Relaxed crystal structures

ZrTe2S (P21/m), relaxed in rev-vdW-DF2:
{"group": "P2_1/m", "cell": {"a": 5.941, "b": 3.71, "c": 9.904, "beta": 94.92}, "sites": [["Zr", "2e", 0.1547, 0.25, 0.3663], ["Te", "2e", 0.092, 0.25, 0.8361], ["Te", "2e", 0.6078, 0.25, 0.8152], ["S", "2e", 0.7563, 0.25, 0.4593]]}

AcTe3 (Cmcm), relaxed in rev-vdW-DF2:
{"group": "Cmcm", "cell": {"a": 4.494, "b": 27.059, "c": 4.489}, "sites": [["Ac", "4c", 0, 0.1679, 0.25], ["Te", "4c", 0, 0.2955, 0.25], ["Te", "4c", 0, 0.5683, 0.25], ["Te", "4c", 0, 0.9322, 0.25]]}
